Relaxed structures: Fm-3m NaCl(100) on I-43m Li3NbO4(100)

5 cells of NaCl(100) on 1 of Li3NbO4(100), with [031] along [001]; the film is strained by −4.8% and −4.8% in the plane and +2.0% along its normal. The learned potential PET-MAD placed the film on the substrate, for up to three pairs of terminations. DFT then relaxed up to 6 Å on each side of the interface, with the rest of the substrate held and the rest of the film rigid, and the same atoms of each slab alone.

The interface (35 Cl, 60 Li, 35 Na, 20 Nb and 80 O atoms), relaxed in r2SCAN+rVV10:
230
Lattice="8.3594 0 0 0 8.3594 0 0 0 53.76" pbc="T T F"
O 3.274 3.271 7.446
O 5.087 5.08 7.434
Li 3.192 0.909 7.532
O 5.178 1.194 7.499
Li 0.918 3.193 7.536
O 7.164 3.179 7.501
O 1.199 5.178 7.502
Li 7.44 5.166 7.531
O 3.184 7.162 7.497
Li 5.168 7.451 7.53
Li 7.304 1.058 7.555
Li 1.058 7.301 7.559
O 1.038 1.033 7.684
O 7.321 7.318 7.683
Nb 5.292 3.066 7.774
Nb 3.071 5.291 7.775
Nb 1.186 1.184 9.527
Nb 7.175 7.173 9.526
O 5.226 3.132 9.623
O 3.135 5.228 9.623
O 3.052 1.031 9.687
Li 5.063 0.999 9.706
O 1.033 3.051 9.685
Li 7.359 3.295 9.705
Li 1 5.065 9.703
O 7.325 5.308 9.686
O 5.309 7.326 9.686
Li 3.296 7.358 9.707
O 7.407 0.953 9.753
O 0.954 7.404 9.753
Li 3.157 3.155 9.873
Li 5.204 5.2 9.878
Li 5.197 3.16 11.638
Li 3.16 5.199 11.638
O 0.947 0.946 11.673
Li 3.287 1 11.725
O 7.328 3.043 11.749
Li 1.003 3.285 11.723
Li 7.357 5.072 11.726
Li 5.074 7.355 11.724
O 7.413 7.413 11.675
O 5.316 1.031 11.751
O 1.031 5.316 11.751
O 3.044 7.327 11.751
Nb 7.181 1.179 11.894
O 3.149 3.149 11.852
O 5.21 5.21 11.852
Nb 1.179 7.181 11.894
Nb 3.001 3.001 13.716
Nb 5.358 5.358 13.716
O 7.329 1.031 13.757
O 1.031 7.329 13.757
Li 5.191 0.886 13.884
O 3.149 1.137 13.864
O 1.137 3.149 13.864
O 5.133 3.227 13.942
Li 7.473 3.169 13.884
O 3.227 5.133 13.942
Li 0.886 5.191 13.884
O 7.222 5.21 13.864
O 5.21 7.222 13.864
Li 3.169 7.473 13.884
Li 1.011 1.011 14.008
Li 7.349 7.349 14.008
Li 7.349 1.011 15.781
O 3.227 3.227 15.848
O 5.133 5.133 15.848
Li 1.011 7.349 15.781
Li 3.169 0.886 15.905
O 5.21 1.137 15.925
O 7.222 3.149 15.925
Li 0.886 3.169 15.905
O 1.137 5.21 15.925
Li 7.473 5.191 15.905
O 3.149 7.222 15.925
Li 5.191 7.473 15.905
O 1.031 1.031 16.032
O 7.329 7.329 16.032
Nb 5.358 3.001 16.073
Nb 3.001 5.358 16.073
Nb 1.179 1.179 17.896
O 5.21 3.149 17.937
O 3.149 5.21 17.937
Nb 7.181 7.181 17.896
O 3.042 1.031 18.044
O 1.031 3.042 18.044
O 7.329 5.317 18.044
O 5.317 7.329 18.044
Li 5.066 1.011 18.064
O 7.406 0.953 18.121
Li 7.349 3.293 18.064
Li 1.011 5.066 18.064
Li 3.293 7.349 18.064
O 0.953 7.406 18.121
Li 3.169 3.169 18.188
Li 5.191 5.191 18.188
O 0.953 0.953 20.027
Li 5.191 3.169 19.961
Li 3.169 5.191 19.961
O 7.406 7.406 20.027
Li 3.293 1.011 20.085
O 5.317 1.031 20.105
O 7.329 3.042 20.105
Li 1.011 3.293 20.085
Li 7.349 5.066 20.085
O 1.031 5.317 20.105
O 3.042 7.329 20.105
Li 5.066 7.349 20.085
O 3.149 3.149 20.212
O 5.21 5.21 20.212
Nb 7.181 1.179 20.253
Nb 1.179 7.181 20.253
O 7.338 1.029 22.118
Nb 3.001 2.998 22.075
Nb 5.357 5.364 22.074
O 1.022 7.333 22.118
Li 5.188 0.879 22.247
O 3.147 1.135 22.225
O 1.139 3.141 22.228
Li 7.492 3.178 22.246
Li 0.868 5.184 22.246
O 7.22 5.22 22.227
O 5.21 7.227 22.224
Li 3.171 7.482 22.247
O 5.133 3.233 22.286
O 3.225 5.128 22.288
Li 1.022 1.013 22.358
Li 7.338 7.351 22.359
Li 7.367 1.023 24.13
Li 0.998 7.346 24.122
O 3.221 3.218 24.204
O 5.137 5.145 24.203
Li 3.16 0.881 24.303
O 5.226 1.136 24.279
Li 0.904 3.133 24.314
O 7.255 3.146 24.288
O 1.103 5.217 24.291
Li 7.458 5.232 24.311
O 3.128 7.226 24.28
Li 5.191 7.482 24.297
Nb 5.388 3.002 24.402
Nb 2.97 5.361 24.406
O 7.327 7.364 24.442
O 1.039 1.004 24.454
O 5.22 3.178 26.235
O 3.142 5.185 26.238
Nb 1.161 1.089 26.314
Li 3.163 3.126 26.308
Li 5.205 5.239 26.294
Nb 7.192 7.284 26.3
O 3.044 0.963 26.442
Li 5.069 1.05 26.393
Li 7.379 3.303 26.419
Li 0.975 5.073 26.434
Li 3.293 7.306 26.412
O 5.31 7.397 26.419
O 1.056 2.974 26.475
O 7.3 5.399 26.46
O 7.469 0.951 26.669
O 0.873 7.426 26.697
Na 7.413 1.684 29.123
Na 0.87 6.762 29.137
Na 4.137 0.054 29.327
Cl 1.583 0.955 29.266
Cl 4.927 2.534 29.344
Cl 8.32 4.223 29.347
Cl 3.356 5.929 29.336
Cl 6.698 7.495 29.266
Na 2.443 3.446 29.423
Na 5.838 5.012 29.441
Cl 4.136 0.054 32.14
Na 1.615 0.89 32.142
Cl 7.476 1.723 32.116
Na 8.318 4.233 32.136
Cl 0.798 6.745 32.117
Na 6.658 7.579 32.139
Na 4.98 2.556 32.156
Cl 2.47 3.395 32.187
Cl 5.806 5.073 32.193
Na 3.295 5.912 32.154
Na 4.137 0.055 34.985
Cl 1.629 0.891 34.985
Na 7.481 1.727 34.985
Cl 4.973 2.563 34.985
Na 2.465 3.399 34.985
Cl 8.317 4.235 34.985
Na 5.809 5.071 34.985
Cl 3.301 5.907 34.985
Na 0.794 6.742 34.985
Cl 6.645 7.578 34.985
Cl 4.137 0.055 37.816
Na 1.629 0.891 37.816
Cl 7.481 1.727 37.816
Na 4.973 2.563 37.816
Cl 2.465 3.399 37.816
Na 8.317 4.235 37.816
Cl 5.809 5.071 37.816
Na 3.301 5.907 37.816
Cl 0.794 6.742 37.816
Na 6.645 7.578 37.816
Na 4.137 0.055 40.647
Cl 1.629 0.891 40.647
Na 7.481 1.727 40.647
Cl 4.973 2.563 40.647
Na 2.465 3.399 40.647
Cl 8.317 4.235 40.647
Na 5.809 5.071 40.647
Cl 3.301 5.907 40.647
Na 0.794 6.742 40.647
Cl 6.645 7.578 40.647
Cl 4.144 0.057 43.462
Na 1.637 0.893 43.501
Cl 7.488 1.728 43.462
Na 4.98 2.565 43.501
Cl 2.472 3.4 43.462
Na 8.324 4.237 43.501
Cl 5.816 5.072 43.462
Na 3.308 5.909 43.501
Cl 0.8 6.744 43.462
Na 6.652 7.581 43.501
Na 4.144 0.056 46.238
Na 7.488 1.728 46.238
Na 2.472 3.4 46.238
Na 5.816 5.072 46.238
Na 0.8 6.744 46.238
Cl 1.636 0.892 46.369
Cl 4.98 2.564 46.369
Cl 8.324 4.236 46.369
Cl 3.308 5.908 46.369
Cl 6.652 7.58 46.369

The strained slab of Fm-3m NaCl(100) alone (35 Cl and 35 Na atoms), relaxed in r2SCAN+rVV10:
70
Lattice="8.3594 0 0 0 8.3594 0 0 0 30.24" pbc="T T F"
Cl 1.629 0.908 6.575
Cl 4.971 2.579 6.569
Cl 8.315 4.25 6.572
Cl 3.3 5.925 6.574
Cl 6.645 7.595 6.571
Na 4.133 0.071 6.704
Na 7.482 1.745 6.704
Na 2.466 3.417 6.702
Na 5.808 5.087 6.702
Na 0.793 6.761 6.71
Na 1.624 0.907 9.426
Na 4.971 2.581 9.428
Na 8.311 4.252 9.437
Na 3.296 5.922 9.43
Na 6.639 7.594 9.424
Cl 4.133 0.07 9.476
Cl 7.476 1.741 9.473
Cl 2.461 3.414 9.473
Cl 5.805 5.087 9.473
Cl 0.789 6.758 9.475
Na 4.129 0.073 12.288
Cl 1.621 0.909 12.288
Na 7.473 1.745 12.288
Cl 4.965 2.58 12.288
Na 2.457 3.416 12.288
Cl 8.309 4.252 12.288
Na 5.801 5.088 12.288
Cl 3.293 5.924 12.288
Na 0.785 6.76 12.288
Cl 6.637 7.596 12.288
Cl 4.129 0.073 15.118
Na 1.621 0.909 15.118
Cl 7.473 1.745 15.118
Na 4.965 2.58 15.118
Cl 2.457 3.416 15.118
Na 8.309 4.252 15.118
Cl 5.801 5.088 15.118
Na 3.293 5.924 15.118
Cl 0.785 6.76 15.118
Na 6.637 7.596 15.118
Na 4.129 0.073 17.949
Cl 1.621 0.909 17.949
Na 7.473 1.745 17.949
Cl 4.965 2.58 17.949
Na 2.457 3.416 17.949
Cl 8.309 4.252 17.949
Na 5.801 5.088 17.949
Cl 3.293 5.924 17.949
Na 0.785 6.76 17.949
Cl 6.637 7.596 17.949
Cl 4.136 0.074 20.765
Na 1.629 0.911 20.803
Cl 7.48 1.746 20.765
Na 4.972 2.583 20.803
Cl 2.464 3.418 20.765
Na 8.316 4.255 20.803
Cl 5.808 5.09 20.765
Na 3.3 5.927 20.803
Cl 0.792 6.762 20.765
Na 6.644 7.599 20.803
Na 4.136 0.074 23.541
Na 7.48 1.746 23.541
Na 2.464 3.418 23.541
Na 5.808 5.09 23.541
Na 0.792 6.762 23.541
Cl 1.628 0.91 23.671
Cl 4.972 2.582 23.671
Cl 8.316 4.254 23.671
Cl 3.3 5.926 23.671
Cl 6.644 7.597 23.671
